Relaxed surfaces of KGdPdO3 (C2/m)

Miller indices refer to the conventional cell with roughly a = 12.8 Å, b = 3.9 Å, c = 7.2 Å, beta = 104.0°. A slab's termination, or an adsorbate's site, needn't be the most stable one. Unless it was free, the lattice is the bulk crystal's, which may come from another functional.

A (001) slab (4 Gd, 4 K, 12 O and 4 Pd atoms), relaxed in r2SCAN:
24
Lattice="3.9085 0 0 -1.9542 6.5156 0 0 0 28.8663" pbc="T T F"
K 0 3.615 7.981
O 0 5.921 9.022
Pd 1.954 1.409 9.267
O 0 1.408 9.561
O 1.954 3.408 9.863
Gd 1.954 5.658 10.312
Gd 0 2.744 11.45
O 0 4.961 11.86
O 0 0.498 12.227
Pd 1.954 0.411 12.474
O 1.954 2.418 12.796
K 1.954 4.771 13.976
K 0 1.745 14.891
O 0 4.098 16.071
Pd 0 6.105 16.393
O 1.954 6.017 16.639
O 1.954 1.555 17.007
Gd 1.954 3.772 17.417
Gd 0 0.858 18.554
O 0 3.108 19.003
O 1.954 5.108 19.306
Pd 0 5.107 19.6
O 1.954 0.595 19.845
K 1.954 2.9 20.886
